Relaxed surfaces of ZrCr4N5 (R-3m)

Miller indices refer to the conventional cell with roughly a = 3.0 Å, c = 36.6 Å. A slab's termination, or an adsorbate's site, needn't be the most stable one. Unless it was free, the lattice is the bulk crystal's, which may come from another functional.

A (1 0 -1 10) slab (40 Cr, 50 N and 10 Zr atoms), relaxed in r2SCAN:
100
Lattice="3.0464 0 0 0 29.5218 0 0 0 23.7055" pbc="T T F"
N 0 6.204 7.407
N 0 20.965 7.407
N 0 3.074 7.543
Zr 1.523 4.613 7.489
Cr 1.523 7.854 7.527
N 0 17.835 7.543
Zr 1.523 19.374 7.489
Cr 1.523 22.614 7.527
N 0 9.244 7.629
N 0 24.005 7.629
N 0 0.213 7.727
Cr 1.523 1.568 7.732
Cr 1.523 10.704 7.738
N 0 14.974 7.727
Cr 1.523 16.329 7.732
Cr 1.523 25.465 7.738
N 0 12.112 7.752
Cr 1.523 13.537 7.774
N 0 26.873 7.752
Cr 1.523 28.298 7.774
N 1.523 4.665 9.641
Zr 0 6.312 9.623
N 1.523 7.909 9.628
N 1.523 19.426 9.641
Zr 0 21.073 9.623
N 1.523 22.67 9.628
N 1.523 1.805 9.73
Cr 0 9.345 9.675
N 1.523 16.566 9.73
Cr 0 24.106 9.675
Cr 0 0.328 9.779
Cr 0 3.193 9.754
N 1.523 10.785 9.756
Cr 0 12.231 9.78
N 1.523 13.674 9.795
Cr 0 15.088 9.779
Cr 0 17.954 9.754
N 1.523 25.545 9.756
Cr 0 26.991 9.78
N 1.523 28.435 9.795
Cr 1.523 1.912 11.838
N 0 3.372 11.795
N 0 9.486 11.837
Cr 1.523 10.924 11.845
Cr 1.523 16.673 11.838
N 0 18.133 11.795
N 0 24.247 11.837
Cr 1.523 25.685 11.845
N 0 0.479 11.853
Cr 1.523 4.794 11.86
N 0 6.233 11.869
Zr 1.523 7.859 11.853
N 0 12.347 11.911
Cr 1.523 13.806 11.867
N 0 15.24 11.853
Cr 1.523 19.555 11.86
N 0 20.994 11.869
Zr 1.523 22.62 11.853
N 0 27.108 11.911
Cr 1.523 28.567 11.867
Cr 0 0.63 13.927
N 1.523 2.045 13.91
Cr 0 3.488 13.925
N 1.523 4.934 13.949
Cr 0 15.391 13.927
N 1.523 16.805 13.91
Cr 0 18.249 13.925
N 1.523 19.695 13.949
Cr 0 6.374 14.03
Cr 0 12.525 13.952
N 1.523 13.914 13.976
Cr 0 21.135 14.03
Cr 0 27.286 13.952
N 1.523 28.674 13.976
N 1.523 7.81 14.077
Zr 0 9.407 14.082
N 1.523 11.054 14.064
N 1.523 22.571 14.077
Zr 0 24.168 14.082
N 1.523 25.815 14.064
Cr 1.523 2.182 15.931
Cr 1.523 16.943 15.931
N 0 0.745 15.979
N 0 3.607 15.953
Cr 1.523 5.015 15.967
Cr 1.523 14.151 15.974
N 0 15.506 15.979
N 0 18.367 15.953
Cr 1.523 19.776 15.967
Cr 1.523 28.912 15.974
N 0 6.475 16.076
N 0 21.236 16.076
Cr 1.523 7.865 16.179
Zr 1.523 11.105 16.216
N 0 12.644 16.163
Cr 1.523 22.626 16.179
Zr 1.523 25.866 16.216
N 0 27.405 16.163
N 0 9.514 16.298
N 0 24.275 16.298

A (10-17) slab (40 Cr, 50 N and 10 Zr atoms, net moment 1.3 μB), relaxed in r2SCAN:
100
Lattice="3.0464 0 0 0 26.7164 0 0 0 26.7072" pbc="T T F"
N 0 11.328 7.649
Cr 1.523 12.288 7.955
Cr 0 25.908 8.002
N 1.523 0.446 8.101
N 0 13.889 8.129
Cr 1.523 15.15 8.329
N 0 16.684 8.343
Cr 0 1.824 8.359
N 1.523 3.244 8.377
Zr 0 4.796 8.546
Zr 1.523 18.18 8.519
N 1.523 6.364 8.687
N 0 19.775 8.705
Cr 0 7.927 9.039
Cr 1.523 21.324 9.089
N 1.523 9.284 9.411
N 0 22.669 9.382
Cr 0 10.647 9.56
Cr 1.523 24.044 9.567
N 1.523 12.178 9.904
N 0 25.535 9.922
Cr 0 13.58 10.111
Cr 1.523 0.193 10.198
N 0 1.684 10.339
N 1.523 15.06 10.314
Cr 1.523 3.041 10.605
Cr 0 16.42 10.559
N 1.523 17.882 10.645
N 0 4.498 10.679
Zr 1.523 6.12 10.919
Zr 0 19.494 10.908
N 0 7.685 11.171
N 1.523 21.076 11.155
Cr 1.523 9.105 11.411
Cr 0 22.498 11.437
N 0 10.507 11.722
N 1.523 23.871 11.819
Cr 1.523 11.933 11.93
Cr 0 25.276 11.978
N 1.523 0.014 12.247
N 0 13.366 12.215
Cr 1.523 14.796 12.419
Cr 0 1.433 12.475
N 0 16.238 12.613
N 1.523 2.88 12.656
Cr 0 4.282 12.938
Cr 1.523 17.647 12.891
N 1.523 5.694 13.116
N 0 19.056 13.106
Zr 0 7.295 13.354
Zr 1.523 20.653 13.354
N 1.523 8.896 13.591
N 0 22.25 13.601
Cr 0 10.308 13.769
Cr 1.523 23.659 13.816
N 1.523 11.71 14.051
N 0 25.068 14.094
Cr 0 13.157 14.232
Cr 1.523 26.51 14.289
N 0 1.224 14.492
N 1.523 14.576 14.46
Cr 0 16.031 14.729
Cr 1.523 2.657 14.777
N 1.523 17.435 14.888
N 0 4.083 14.985
Cr 1.523 5.485 15.296
Cr 0 18.808 15.27
N 0 6.905 15.537
N 1.523 20.231 15.552
Zr 1.523 8.47 15.789
Zr 0 21.812 15.799
N 0 10.092 16.029
Cr 1.523 11.549 16.102
N 1.523 23.424 16.063
Cr 0 24.887 16.148
N 0 12.906 16.368
N 1.523 26.247 16.393
Cr 1.523 14.398 16.509
Cr 0 1.011 16.597
N 1.523 2.412 16.804
N 0 15.771 16.785
Cr 0 3.943 17.147
Cr 1.523 17.263 17.14
N 1.523 5.306 17.296
N 0 18.638 17.325
Cr 1.523 19.982 17.618
Cr 0 6.663 17.668
N 1.523 8.226 18.02
N 0 21.531 18.003
Zr 0 9.794 18.161
Zr 1.523 23.126 18.188
N 1.523 11.346 18.33
Cr 0 12.767 18.348
N 0 24.623 18.364
Cr 1.523 26.156 18.378
N 0 0.701 18.579
N 1.523 14.145 18.606
Cr 0 15.399 18.705
Cr 1.523 2.302 18.752
N 0 3.262 19.058

A (0001) slab (8 Cr, 10 N and 2 Zr atoms, net moment 0.8 μB), relaxed in r2SCAN with the first 12 atoms held:
20
Lattice="3.0464 0 0 -1.5232 2.6383 0 0 0 37.5747" pbc="T T F"
N 1.523 0.879 12.049
Zr 0 0 13.428
N 0 1.759 14.806
Cr 1.523 0.879 15.931
N 0 0 17.072
Cr 0 1.759 18.22
N 1.523 0.879 19.355
Cr 0 0 20.491
N 0 1.759 21.638
Cr 1.523 0.879 22.779
N 0 0 23.904
Zr 0 1.759 25.283
N 1.523 0.879 7.508
Cr 0 0 8.066
N 0 0 9.877
Cr 0 1.759 10.802
N 1.524 0.879 26.721
Cr -1.523 2.637 27.63
Cr -0.001 1.763 29.951
N -0.001 0.004 30.428

A (10-14) slab (40 Cr, 50 N and 10 Zr atoms), relaxed in r2SCAN:
100
Lattice="3.0464 0 0 0 24.7321 0 0 0 27.1906" pbc="T T F"
Cr 0 0.154 7.74
N 0 6.898 7.689
Cr 0 12.52 7.74
N 0 19.264 7.689
N 1.523 1.471 7.897
N 1.523 13.837 7.897
Cr 1.523 7.765 8.213
Cr 1.523 20.131 8.213
Zr 0 2.986 8.397
Zr 0 15.352 8.396
N 0 9.263 8.699
N 0 21.629 8.699
N 1.523 4.479 8.914
N 1.523 16.845 8.914
Cr 1.523 10.5 9.066
Cr 1.523 22.866 9.066
Cr 0 5.866 9.444
Cr 0 18.232 9.445
N 0 11.95 9.602
N 0 24.316 9.602
Cr 1.523 0.832 10.101
N 1.523 7.232 10.075
Cr 1.523 13.198 10.101
N 1.523 19.598 10.075
N 0 2.285 10.427
N 0 14.651 10.427
Cr 0 8.644 10.59
Cr 0 21.01 10.59
Zr 1.523 3.789 11.012
Zr 1.523 16.155 11.012
N 1.523 9.93 11.162
N 1.523 22.296 11.162
N 0 5.316 11.496
N 0 17.682 11.496
Cr 0 11.276 11.594
Cr 0 23.642 11.594
Cr 1.523 6.653 12.05
Cr 1.523 19.019 12.05
N 1.523 0.306 12.055
N 1.523 12.672 12.055
Cr 0 1.613 12.61
N 0 7.958 12.642
Cr 0 13.979 12.61
N 0 20.324 12.642
N 1.523 2.955 13.107
Cr 1.523 9.337 13.098
N 1.523 15.321 13.107
Cr 1.523 21.703 13.098
Zr 0 4.503 13.595
N 0 10.686 13.595
Zr 0 16.869 13.595
N 0 23.052 13.595
N 1.523 6.051 14.083
Cr 1.523 12.035 14.092
N 1.523 18.417 14.083
Cr 1.523 24.401 14.092
N 0 1.048 14.549
N 0 13.414 14.549
Cr 0 7.393 14.581
Cr 0 19.759 14.581
Cr 1.523 2.353 15.141
N 1.523 8.7 15.135
Cr 1.523 14.719 15.141
N 1.523 21.066 15.135
Cr 0 10.096 15.596
Cr 0 22.462 15.596
N 0 3.69 15.695
N 0 16.056 15.695
N 1.523 11.442 16.029
N 1.523 23.808 16.029
Zr 1.523 5.218 16.178
Zr 1.523 17.584 16.178
Cr 0 0.362 16.601
Cr 0 12.728 16.601
N 0 6.721 16.763
N 0 19.087 16.763
N 1.523 1.774 17.116
Cr 1.523 8.174 17.09
N 1.523 14.141 17.116
Cr 1.523 20.54 17.09
N 0 9.422 17.588
N 0 21.788 17.588
Cr 0 3.14 17.746
Cr 0 15.506 17.746
Cr 1.523 10.873 18.124
Cr 1.523 23.239 18.124
N 1.523 4.527 18.276
N 1.523 16.893 18.276
N 0 12.109 18.492
N 0 24.475 18.492
Zr 0 6.02 18.794
Zr 0 18.386 18.794
Cr 1.523 1.241 18.978
Cr 1.523 13.607 18.978
N 1.523 7.535 19.293
N 1.523 19.901 19.293
N 0 2.108 19.501
Cr 0 8.852 19.451
N 0 14.474 19.501
Cr 0 21.218 19.451
